Relaxed structures from a DFT study of Si on Zr's site in HfZrO4 (P-1)

They can include metastable forms and reference structures, such as a clean host or a free molecule. Learned potentials proposed many of the starting structures, and made any amorphous part.

A periodic cell (Hf24O96SiZr23), relaxed in r2SCAN:
144
Lattice="4.2063 -10.4216 -5.2528 -4.2767 -10.3946 5.2606 -6.9153 -0.0147 -10.4522" pbc="T T T"
Zr -3.576 -10.635 -14.169
O -2.678 -8.979 -13.049
O -4.359 -11.301 -12.286
O -4.293 -6.098 -12.287
Si -0.393 -10.285 -11.948
Hf -3.101 -12.74 -11.645
Hf -3.115 -7.641 -11.561
O -4.817 -13.862 -11.298
O -4.876 -8.672 -11.252
O -1.414 -11.219 -10.953
O -6.693 -11.694 -10.578
O -6.713 -6.493 -10.56
O -6.681 -1.296 -10.617
O -6.712 -16.924 -10.543
O -2.202 -8.895 -10.155
O -3.765 -12.112 -9.736
O -3.962 -6.858 -9.673
O -3.911 -17.425 -9.578
Hf -5.546 -13.204 -9.408
Hf -5.609 -8.008 -9.361
Hf -5.599 -2.841 -9.39
Hf -5.684 -18.488 -9.27
Hf -0.52 -8.044 -9.342
Zr -2.686 -10.532 -9.004
Zr -2.703 -5.441 -8.956
Zr -7.836 -15.845 -8.92
Zr -2.726 -15.846 -8.937
Zr -7.818 -10.639 -8.924
Zr -7.817 -5.446 -8.913
O -4.413 -14.716 -8.67
O -4.446 -9.518 -8.643
O 0.71 -9.53 -8.647
O -4.395 -4.293 -8.629
O -1.131 -11.769 -8.083
O -6.339 -1.477 -8.07
O -6.211 -11.765 -7.976
O -1.122 -6.576 -7.955
O -6.232 -16.943 -7.94
O -6.245 -6.572 -7.93
O -1.607 -14.284 -7.723
O -6.729 -14.248 -7.726
O -6.748 -9.065 -7.681
O -1.584 -9.07 -7.674
O -6.73 -3.913 -7.705
O -3.412 -11.276 -7.06
O 1.701 -11.318 -7.063
O -3.464 -16.538 -7.033
O -8.549 -11.318 -7.032
O -8.572 -6.141 -6.985
O -3.42 -6.092 -7.023
Zr -5.186 -15.394 -6.734
Zr -5.141 -10.189 -6.743
Zr -0.006 -10.194 -6.749
Zr -5.141 -4.975 -6.741
Hf -2.268 -12.791 -6.358
Hf -2.297 -18.028 -6.311
Hf -7.378 -12.807 -6.315
Hf -7.394 -7.619 -6.253
Hf -2.246 -7.592 -6.3
O -4.071 -19.305 -5.961
O -9.09 -13.886 -6.019
O -3.968 -13.882 -6.037
O -3.969 -8.664 -6.011
O 1.183 -8.688 -6.039
O -3.909 -3.463 -6.023
O -9.023 -8.804 -5.843
O -0.734 -16.93 -5.354
O -0.702 -11.711 -5.388
O -5.826 -16.85 -5.322
O -5.819 -11.689 -5.342
O -5.833 -6.458 -5.313
O -0.673 -6.487 -5.342
O -1.165 -14.358 -5.113
O -6.301 -14.316 -5.095
O -6.277 -9.141 -5.061
O -1.147 -9.135 -5.097
O -1.118 -3.934 -5.116
O -6.215 -3.824 -5.105
O -3.066 -17.376 -4.472
O 2.103 -12.145 -4.467
O 2.136 -6.934 -4.458
O -8.155 -12.112 -4.406
O -3.02 -12.14 -4.445
O -2.998 -6.936 -4.408
O -2.938 -1.755 -4.422
Hf 0.412 -13.235 -4.156
Hf -4.719 -13.236 -4.143
Hf -4.71 -8.019 -4.112
Hf 0.43 -8.033 -4.145
Hf -4.621 -2.854 -4.11
Zr -1.839 -15.859 -3.718
Zr -6.935 -10.647 -3.708
Zr -1.817 -10.639 -3.717
Zr -1.768 -5.443 -3.694
O 1.548 -9.551 -3.452
O -3.555 -14.748 -3.431
O 1.579 -14.744 -3.429
O -3.558 -9.532 -3.413
O -3.508 -4.334 -3.406
O -8.809 -9.674 -3.058
O -0.252 -11.775 -2.75
O -0.249 -16.975 -2.729
O -5.398 -11.766 -2.74
O -5.351 -6.573 -2.696
O -0.205 -6.569 -2.728
O -0.739 -19.468 -2.494
O -5.838 -14.261 -2.473
O -0.735 -14.274 -2.492
O -5.882 -9.064 -2.466
O -0.743 -9.053 -2.485
O -0.686 -3.858 -2.503
O -2.566 -16.519 -1.815
O -2.551 -11.301 -1.803
O -2.523 -6.093 -1.791
O -7.602 -11.265 -1.708
Zr -4.268 -15.4 -1.503
Zr 0.864 -15.382 -1.512
Zr -4.263 -10.185 -1.498
Zr 0.863 -10.166 -1.53
Zr -4.252 -4.995 -1.48
Zr 0.907 -4.994 -1.526
Hf -1.37 -18.005 -1.071
Hf -1.355 -12.797 -1.091
Hf -1.353 -7.596 -1.071
Hf -1.331 -2.389 -1.085
Hf -6.445 -12.841 -1.042
O -3.07 -13.886 -0.793
O -3.074 -8.682 -0.779
O -3.05 -3.483 -0.795
O -4.906 -11.691 -0.108
O -0.285 -19.538 0.094
O -0.22 -14.317 0.119
O -5.397 -9.132 0.14
O -0.271 -9.118 0.133
O -0.238 -3.933 0.115
O -2.108 -12.129 0.801
O -2.12 -6.931 0.817
Hf -3.815 -13.214 1.112
Hf -3.819 -8.022 1.118
Zr -6.054 -10.619 1.554
O -2.65 -14.72 1.81
O -2.623 -9.496 1.85
O -4.468 -11.755 2.504
Zr -3.363 -10.188 3.74

A periodic cell (Hf24O96SiZr23, charge +2), relaxed in r2SCAN:
144
Lattice="4.2063 -10.4216 -5.2528 -4.2767 -10.3946 5.2606 -6.9153 -0.0147 -10.4522" pbc="T T T"
Zr -3.619 -10.71 -14.184
O -2.362 -9.065 -12.843
O -4.375 -11.314 -12.262
O -4.312 -6.073 -12.254
Si -0.954 -9.545 -12.007
Hf -3.187 -12.85 -11.655
O -0.532 -11.117 -11.58
Hf -3.196 -7.548 -11.518
O -4.878 -13.905 -11.28
O -4.852 -8.685 -11.249
O -1.511 -11.751 -10.695
O -6.709 -11.708 -10.567
O -6.698 -6.505 -10.555
O -6.701 -1.304 -10.613
O -6.706 -16.934 -10.549
O -1.92 -9.197 -10.455
O -3.795 -12.177 -9.706
O -3.912 -17.383 -9.631
O -3.881 -6.972 -9.628
Hf -5.634 -18.416 -9.36
Hf -5.595 -13.225 -9.381
Hf -5.624 -8.038 -9.354
Hf -0.456 -8.008 -9.36
Hf -5.606 -2.852 -9.373
Zr -2.703 -10.614 -8.967
Zr -7.857 -15.833 -8.925
Zr -2.723 -15.832 -8.944
Zr -7.829 -10.645 -8.917
Zr -7.832 -5.454 -8.927
Zr -2.688 -5.436 -8.922
O -4.447 -14.738 -8.658
O -4.418 -9.545 -8.669
O 0.705 -9.527 -8.689
O -4.41 -4.342 -8.65
O -6.437 -1.535 -8.06
O -6.227 -11.774 -7.956
O -1.132 -11.777 -8.024
O -1.092 -6.581 -7.957
O -6.289 -16.975 -7.94
O -6.237 -6.592 -7.94
O -1.622 -9.06 -7.76
O -6.75 -14.253 -7.707
O -1.615 -14.27 -7.728
O -6.728 -9.074 -7.709
O -6.736 -3.966 -7.705
O -3.422 -11.3 -7.056
O 1.674 -11.322 -7.08
O -3.427 -16.453 -7.019
O -8.553 -11.312 -7.01
O -8.577 -6.144 -7.011
O -3.397 -6.087 -7.007
Zr -5.137 -10.206 -6.751
Zr -0.033 -10.205 -6.773
Zr -5.182 -15.393 -6.733
Zr -5.144 -5.009 -6.74
Hf -2.253 -17.967 -6.335
Hf -7.394 -12.81 -6.291
Hf -2.276 -12.81 -6.322
Hf -7.372 -7.601 -6.302
Hf -2.237 -7.61 -6.311
O -4.079 -18.942 -6.098
O -3.937 -3.445 -6.058
O -9.106 -13.875 -6.005
O -4.004 -13.875 -5.999
O -3.962 -8.68 -6.027
O 1.177 -8.706 -6.039
O -9.017 -8.785 -5.882
O -0.73 -11.703 -5.365
O -5.864 -16.877 -5.308
O -0.699 -16.898 -5.347
O -5.831 -11.681 -5.313
O -5.816 -6.499 -5.328
O -0.669 -6.492 -5.338
O -6.315 -14.322 -5.074
O -1.18 -14.341 -5.116
O -6.277 -9.136 -5.105
O -1.156 -9.143 -5.126
O -6.237 -3.921 -5.1
O -1.126 -3.941 -5.116
O 2.074 -12.13 -4.479
O -2.979 -1.731 -4.469
O -3.021 -17.36 -4.43
O -8.188 -12.083 -4.351
O -3.074 -12.13 -4.421
O -2.988 -6.968 -4.405
O 2.139 -6.943 -4.442
Hf 0.386 -13.236 -4.152
Hf -4.756 -13.238 -4.127
Hf -4.704 -8.013 -4.128
Hf 0.425 -8.039 -4.146
Hf -4.675 -2.859 -4.108
Zr -6.985 -10.539 -3.776
Zr -1.823 -15.842 -3.711
Zr -1.84 -10.64 -3.712
Zr -1.78 -5.469 -3.684
O -3.554 -14.738 -3.427
O 1.568 -14.742 -3.44
O -3.605 -9.565 -3.413
O 1.605 -9.507 -3.409
O -3.504 -4.339 -3.429
O -8.669 -9.544 -3.077
O -0.248 -16.987 -2.725
O -0.266 -11.768 -2.74
O -5.341 -6.56 -2.711
O -0.204 -6.579 -2.718
O -5.758 -11.725 -2.588
O -0.744 -19.483 -2.469
O -5.819 -14.28 -2.463
O -0.742 -14.268 -2.494
O -0.75 -9.066 -2.502
O -5.905 -9.046 -2.472
O -0.703 -3.858 -2.509
O -2.542 -16.518 -1.797
O -2.603 -11.33 -1.81
O -2.52 -6.098 -1.79
Zr -4.237 -15.423 -1.502
Zr 0.836 -15.407 -1.528
Zr -4.29 -10.177 -1.484
Zr 0.852 -10.183 -1.525
Zr -4.241 -4.981 -1.493
Zr 0.865 -4.975 -1.515
Hf -1.382 -18.024 -1.062
Hf -1.372 -12.797 -1.086
Hf -1.354 -7.609 -1.073
Hf -1.344 -2.392 -1.102
Hf -6.426 -12.951 -0.948
O -3.081 -13.889 -0.775
O -3.085 -8.694 -0.783
O -3.062 -3.472 -0.795
O -4.91 -11.698 -0.083
O -0.263 -14.337 0.124
O -5.416 -9.121 0.138
O -0.264 -9.132 0.122
O -0.259 -3.93 0.111
O -0.271 -19.537 0.18
O -2.112 -12.135 0.813
O -2.114 -6.954 0.811
Hf -3.804 -13.206 1.128
Hf -3.821 -8.025 1.121
Zr -6.057 -10.621 1.551
O -2.665 -14.725 1.829
O -2.634 -9.509 1.851
O -4.475 -11.757 2.519
Zr -3.368 -10.197 3.752

A periodic cell (Hf24O96SiZr23, charge +4), relaxed in r2SCAN:
144
Lattice="4.2063 -10.4216 -5.2528 -4.2767 -10.3946 5.2606 -6.9153 -0.0147 -10.4522" pbc="T T T"
Zr -3.61 -10.652 -14.215
O -2.203 -9.153 -12.81
O -4.198 -11.325 -12.342
O -4.353 -6.112 -12.282
Si -1.187 -9.917 -11.618
Hf -3.148 -12.824 -11.499
Hf -3.179 -7.558 -11.524
O -4.841 -13.906 -11.254
O -4.819 -8.733 -11.25
O -1.641 -11.366 -10.744
O -6.708 -16.933 -10.561
O -6.688 -11.719 -10.583
O -6.715 -6.534 -10.567
O -6.723 -1.351 -10.543
O -2.059 -9.068 -10.326
O -3.897 -6.948 -9.663
O -3.918 -17.425 -9.635
O -3.871 -12.183 -9.642
Hf -5.532 -2.91 -9.458
Hf -5.628 -13.245 -9.368
Hf -5.621 -8.028 -9.378
Hf -5.721 -18.28 -9.347
Hf -0.485 -8.03 -9.325
Zr -7.912 -15.817 -8.931
Zr -2.725 -15.836 -8.919
Zr -7.839 -10.632 -8.92
Zr -2.732 -10.626 -8.921
Zr -2.667 -5.451 -8.941
Zr -7.85 -5.447 -8.946
O -4.45 -14.763 -8.655
O -4.435 -9.531 -8.654
O -4.411 -4.387 -8.686
O 0.703 -9.52 -8.647
O -6.259 -11.768 -7.953
O -1.142 -11.803 -8.024
O -1.107 -6.604 -7.952
O -6.223 -6.513 -7.951
O -5.803 -1.307 -8.032
O -6.349 -16.978 -7.924
O -6.714 -3.736 -7.759
O -6.752 -14.277 -7.728
O -1.639 -14.312 -7.724
O -1.621 -9.084 -7.715
O -6.727 -9.016 -7.724
O -3.505 -16.578 -7.055
O 1.651 -11.383 -7.115
O -8.576 -11.325 -7.004
O -3.438 -11.31 -7.028
O -8.576 -6.167 -7.011
O -3.401 -6.061 -7.004
Zr -5.141 -10.185 -6.76
Zr -0.038 -10.221 -6.757
Zr -5.114 -4.944 -6.774
Zr -5.18 -15.401 -6.73
Hf -2.332 -18.074 -6.341
Hf -7.38 -12.833 -6.329
Hf -2.276 -12.828 -6.322
Hf -2.249 -7.607 -6.301
Hf -7.252 -7.522 -6.324
O -4.119 -19.348 -6.08
O -3.954 -3.364 -6.115
O -9.103 -13.914 -6.049
O -3.991 -13.904 -6.004
O -3.972 -8.667 -6.025
O 1.179 -8.738 -6.026
O -8.954 -8.815 -5.904
O -0.757 -16.946 -5.369
O -0.728 -11.722 -5.358
O -5.844 -16.888 -5.319
O -5.823 -11.661 -5.314
O -0.674 -6.498 -5.335
O -5.807 -6.432 -5.329
O -1.182 -14.367 -5.117
O -6.302 -14.337 -5.097
O -6.277 -9.119 -5.132
O -1.16 -9.146 -5.103
O -1.139 -3.935 -5.129
O -6.213 -3.849 -5.097
O -8.884 -9.632 -4.659
O -3.04 -1.622 -4.599
O -3.079 -17.404 -4.492
O 2.082 -12.116 -4.467
O 2.126 -6.935 -4.478
O -8.087 -12.233 -4.418
O -3.07 -12.141 -4.422
O -3.012 -6.953 -4.413
Hf 0.415 -8.039 -4.152
Hf -4.745 -13.258 -4.124
Hf 0.379 -13.243 -4.15
Hf -4.709 -8.031 -4.124
Hf -4.65 -2.81 -4.135
Zr -6.991 -10.615 -3.857
Zr -1.844 -15.878 -3.739
Zr -1.838 -10.655 -3.709
Zr -1.802 -5.463 -3.694
O -3.558 -14.757 -3.431
O 1.583 -14.728 -3.418
O -3.6 -9.547 -3.393
O 1.662 -9.501 -3.424
O -3.516 -4.285 -3.439
O -0.254 -16.99 -2.737
O -0.243 -11.768 -2.737
O -5.378 -6.615 -2.703
O -0.23 -6.586 -2.731
O -5.699 -11.766 -2.626
O -0.759 -19.503 -2.486
O -5.825 -14.311 -2.477
O -0.746 -14.275 -2.509
O -6 -9.127 -2.516
O -0.691 -9.091 -2.497
O -0.723 -3.858 -2.526
O -8.905 -10.884 -2.357
O -2.575 -16.56 -1.842
O -2.608 -11.346 -1.82
O -2.55 -6.121 -1.815
Zr -4.239 -15.434 -1.505
Zr 0.84 -15.386 -1.541
Zr -4.303 -10.203 -1.498
Zr 0.885 -10.206 -1.529
Zr -4.272 -5.016 -1.493
Zr 0.834 -5.015 -1.539
Hf -1.405 -18.041 -1.093
Hf -1.372 -12.803 -1.094
Hf -1.367 -7.627 -1.084
Hf -1.378 -2.433 -1.088
Hf -6.399 -12.943 -0.991
O -3.077 -13.907 -0.772
O -3.073 -8.738 -0.762
O -3.065 -3.517 -0.769
O -4.905 -11.712 -0.074
O -0.287 -19.503 0.144
O -0.271 -14.348 0.104
O -5.422 -9.144 0.115
O -0.25 -9.148 0.107
O -0.252 -3.972 0.083
O -2.115 -12.121 0.806
O -2.134 -6.927 0.788
Hf -3.812 -13.206 1.114
Hf -3.828 -8.033 1.112
Zr -6.079 -10.616 1.544
O -2.688 -14.725 1.82
O -2.618 -9.47 1.919
O -4.468 -11.757 2.544
Zr -3.418 -10.293 3.742

A periodic cell (Hf24O96SiZr23, charge -2), relaxed in r2SCAN:
144
Lattice="4.2063 -10.4216 -5.2528 -4.2767 -10.3946 5.2606 -6.9153 -0.0147 -10.4522" pbc="T T T"
Zr -3.562 -10.65 -14.141
O -2.717 -8.926 -13.159
O -4.359 -11.303 -12.254
O -4.288 -6.122 -12.266
Hf -3.129 -12.778 -11.551
Hf -3.089 -7.692 -11.567
O -4.866 -13.912 -11.258
O -4.872 -8.683 -11.265
O -6.733 -16.923 -10.556
O -6.75 -11.707 -10.563
O -6.708 -6.498 -10.561
O -6.674 -1.303 -10.596
O -1.696 -11.866 -10.396
O -2.178 -8.998 -10.168
O -3.934 -17.36 -9.655
O -4.026 -12.08 -9.684
O -3.935 -6.909 -9.664
Hf -5.623 -13.236 -9.371
Hf -0.505 -8.068 -9.392
Hf -5.598 -8.038 -9.365
Hf -5.613 -2.848 -9.353
Hf -5.682 -18.462 -9.341
Zr -2.682 -10.648 -8.976
Zr -2.705 -5.461 -8.957
Zr -7.848 -15.869 -8.903
Zr -2.733 -15.865 -8.949
Zr -7.842 -10.649 -8.918
Zr -7.815 -5.449 -8.911
O 0.696 -9.554 -8.673
O -4.44 -14.727 -8.645
O -4.46 -9.544 -8.645
O -4.415 -4.338 -8.646
O -1.11 -6.588 -7.974
O -6.385 -1.519 -8.023
O -6.212 -16.936 -7.943
O -6.274 -11.781 -7.941
O -1.083 -11.772 -7.904
O -6.243 -6.597 -7.937
O -6.766 -14.263 -7.703
O -1.631 -14.259 -7.732
O -6.763 -9.079 -7.701
O -1.578 -9.082 -7.676
O -6.734 -3.943 -7.687
O 1.716 -11.297 -7.051
O -3.43 -16.49 -7.014
O -8.576 -11.311 -7.006
O -3.429 -11.311 -7.037
O -8.572 -6.136 -7.012
O -3.402 -6.099 -7.016
Si -4.721 -20.474 -6.831
Zr -5.146 -10.201 -6.755
Zr -5.179 -15.401 -6.733
Zr -0.02 -10.208 -6.738
Zr -5.145 -5.003 -6.727
Hf -2.256 -17.997 -6.318
Hf -7.401 -12.808 -6.293
Hf -2.252 -12.801 -6.312
Hf -7.386 -7.62 -6.284
Hf -2.23 -7.613 -6.314
O -3.965 -3.435 -6.057
O -3.952 -19.105 -6.035
O -9.11 -13.889 -6.008
O -3.972 -13.882 -6.02
O -9.071 -8.738 -5.954
O -3.946 -8.691 -6.024
O 1.169 -8.674 -6.05
O -5.826 -16.885 -5.328
O -0.694 -16.9 -5.347
O -5.823 -11.706 -5.338
O -0.687 -11.699 -5.32
O -5.799 -6.531 -5.331
O -0.672 -6.49 -5.349
O -6.307 -14.336 -5.091
O -1.166 -14.347 -5.114
O -6.265 -9.147 -5.101
O -1.145 -9.142 -5.093
O -6.264 -4.004 -5.103
O -1.145 -3.932 -5.122
O 2.1 -12.152 -4.461
O -3.032 -17.355 -4.429
O -3.009 -12.155 -4.414
O -8.158 -12.132 -4.373
O -2.981 -6.963 -4.409
O 2.135 -6.958 -4.446
O -2.975 -1.761 -4.418
Hf -4.727 -13.238 -4.132
Hf 0.414 -13.232 -4.146
Hf -4.703 -8.027 -4.131
Hf 0.426 -8.041 -4.138
Hf -4.735 -2.794 -4.128
Zr -1.838 -15.853 -3.709
Zr -6.921 -10.633 -3.712
Zr -1.807 -10.643 -3.695
Zr -1.802 -5.431 -3.703
O 1.528 -9.582 -3.455
O 1.572 -14.754 -3.435
O -3.563 -14.746 -3.419
O -3.537 -9.547 -3.425
O -3.531 -4.356 -3.434
O -8.619 -9.465 -3.28
O -0.255 -16.984 -2.73
O -5.336 -11.772 -2.739
O -0.245 -11.791 -2.718
O -5.334 -6.551 -2.719
O -0.211 -6.574 -2.728
O -0.765 -19.465 -2.523
O -5.87 -14.253 -2.472
O -0.737 -14.273 -2.488
O -0.742 -9.059 -2.479
O -5.82 -9.03 -2.494
O -0.694 -3.861 -2.496
O -2.561 -16.493 -1.79
O -2.543 -11.293 -1.778
O -2.518 -6.084 -1.784
O -7.524 -11.131 -1.734
Zr -4.295 -15.396 -1.503
Zr 0.852 -15.394 -1.511
Zr -4.272 -10.19 -1.508
Zr 0.863 -10.193 -1.517
Zr -4.249 -4.974 -1.517
Zr 0.905 -5.005 -1.522
Hf -1.387 -18.014 -1.083
Hf -6.512 -12.788 -1.056
Hf -1.375 -12.811 -1.076
Hf -1.351 -7.598 -1.075
Hf -1.332 -2.383 -1.077
O -3.099 -13.882 -0.789
O -3.074 -8.673 -0.795
O -3.054 -3.468 -0.801
O -4.929 -11.691 -0.099
O -0.302 -19.56 0.045
O -0.289 -14.347 0.123
O -5.388 -9.129 0.127
O -0.271 -9.131 0.131
O -0.248 -3.935 0.122
O -2.135 -12.153 0.825
O -2.109 -6.948 0.82
Hf -3.846 -13.229 1.113
Hf -3.826 -8.021 1.104
Zr -6.073 -10.626 1.536
O -2.669 -14.743 1.815
O -2.653 -9.524 1.818
O -4.481 -11.762 2.507
Zr -3.393 -10.187 3.726

A periodic cell (Hf24O96SiZr23, charge -1, atomic moments summing to 0.6 μB), relaxed in r2SCAN:
144
Lattice="4.2063 -10.4216 -5.2528 -4.2767 -10.3946 5.2606 -6.9153 -0.0147 -10.4522" pbc="T T T"
Zr -3.549 -10.641 -14.131
O -2.622 -8.964 -13.096
O -4.289 -6.109 -12.261
O -4.339 -11.295 -12.248
Hf -3.103 -12.763 -11.551
Hf -3.094 -7.675 -11.56
O -4.856 -13.895 -11.261
O -4.866 -8.674 -11.263
O -6.727 -16.917 -10.553
O -6.733 -11.701 -10.562
O -6.704 -6.491 -10.557
O -6.667 -1.29 -10.58
O -1.629 -11.794 -10.464
O -2.142 -9.022 -10.217
O -3.962 -12.11 -9.668
O -3.92 -6.915 -9.654
O -3.926 -17.376 -9.637
Hf -5.608 -13.229 -9.376
Hf -0.518 -8.059 -9.371
Hf -5.596 -8.03 -9.363
Hf -5.693 -18.432 -9.344
Hf -5.603 -2.829 -9.347
Zr -2.668 -10.639 -8.986
Zr -2.704 -5.451 -8.951
Zr -2.732 -15.856 -8.945
Zr -7.854 -15.85 -8.904
Zr -7.835 -10.641 -8.92
Zr -7.812 -5.438 -8.911
O -4.447 -9.544 -8.658
O 0.693 -9.548 -8.675
O -4.443 -14.736 -8.649
O -4.41 -4.326 -8.643
O -1.111 -6.584 -7.968
O -6.308 -1.459 -7.994
O -6.232 -16.932 -7.944
O -6.262 -11.773 -7.946
O -1.093 -11.771 -7.921
O -6.239 -6.579 -7.936
O -6.759 -14.256 -7.706
O -1.632 -14.261 -7.728
O -6.751 -9.066 -7.704
O -1.587 -9.072 -7.687
O -6.726 -3.906 -7.693
O -3.444 -16.508 -7.018
O -8.566 -11.301 -7.006
O -3.42 -11.301 -7.036
O 1.715 -11.291 -7.043
O -8.564 -6.124 -7.003
O -3.403 -6.088 -7.011
Si -4.631 -20.436 -6.904
Zr -5.132 -10.196 -6.767
Zr -5.181 -15.398 -6.732
Zr -0.02 -10.201 -6.739
Zr -5.146 -4.995 -6.728
Hf -2.25 -17.989 -6.318
Hf -7.396 -12.805 -6.301
Hf -2.253 -12.798 -6.313
Hf -7.385 -7.612 -6.283
Hf -2.233 -7.602 -6.308
O -3.991 -19.149 -6.045
O -9.105 -13.876 -6.003
O -3.971 -13.885 -6.018
O -3.954 -8.677 -6.024
O 1.169 -8.671 -6.045
O -3.953 -3.445 -6.046
O -9.063 -8.737 -5.936
O -5.827 -16.884 -5.326
O -0.704 -16.899 -5.35
O -5.806 -11.703 -5.341
O -0.69 -11.695 -5.325
O -5.806 -6.517 -5.324
O -0.674 -6.48 -5.343
O -6.304 -14.331 -5.089
O -1.162 -14.344 -5.11
O -6.269 -9.15 -5.099
O -1.146 -9.135 -5.095
O -6.26 -3.973 -5.098
O -1.147 -3.918 -5.12
O -3.042 -17.37 -4.446
O -3.015 -12.151 -4.41
O -8.141 -12.12 -4.379
O 2.117 -12.146 -4.441
O -2.986 -6.955 -4.404
O 2.138 -6.946 -4.445
O -2.969 -1.755 -4.414
Hf -4.721 -13.244 -4.13
Hf 0.417 -13.224 -4.141
Hf -4.702 -8.019 -4.128
Hf 0.429 -8.034 -4.135
Hf -4.73 -2.785 -4.132
Zr -1.837 -15.853 -3.711
Zr -6.879 -10.647 -3.742
Zr -1.808 -10.637 -3.697
Zr -1.801 -5.423 -3.696
O -3.563 -14.751 -3.421
O 1.575 -14.746 -3.432
O 1.56 -9.556 -3.442
O -3.551 -9.547 -3.421
O -3.531 -4.34 -3.427
O -8.638 -9.496 -3.262
O -0.255 -16.976 -2.731
O -5.386 -11.768 -2.724
O -0.242 -11.777 -2.72
O -5.34 -6.558 -2.708
O -0.21 -6.567 -2.725
O -0.757 -19.461 -2.508
O -5.861 -14.252 -2.467
O -0.736 -14.266 -2.49
O -0.735 -9.055 -2.483
O -5.844 -9.044 -2.484
O -0.694 -3.851 -2.492
O -2.564 -16.497 -1.797
O -2.547 -11.292 -1.782
O -2.519 -6.078 -1.782
O -7.619 -11.166 -1.729
Zr -4.288 -15.392 -1.497
Zr 0.86 -15.378 -1.511
Zr -4.262 -10.18 -1.496
Zr 0.87 -10.185 -1.517
Zr -4.243 -4.962 -1.51
Zr 0.905 -4.993 -1.515
Hf -1.388 -18.006 -1.08
Hf -1.369 -12.804 -1.076
Hf -1.346 -7.59 -1.074
Hf -1.327 -2.376 -1.068
Hf -6.508 -12.805 -1.039
O -3.094 -13.879 -0.786
O -3.072 -8.666 -0.791
O -3.049 -3.458 -0.792
O -4.932 -11.681 -0.098
O -0.3 -19.544 0.076
O -0.281 -14.336 0.123
O -5.392 -9.121 0.134
O -0.265 -9.124 0.127
O -0.239 -3.923 0.127
O -2.13 -12.141 0.822
O -2.106 -6.938 0.821
Hf -3.841 -13.216 1.117
Hf -3.819 -8.014 1.112
Zr -6.068 -10.619 1.55
O -2.669 -14.728 1.821
O -2.646 -9.512 1.827
O -4.475 -11.753 2.518
Zr -3.383 -10.181 3.735
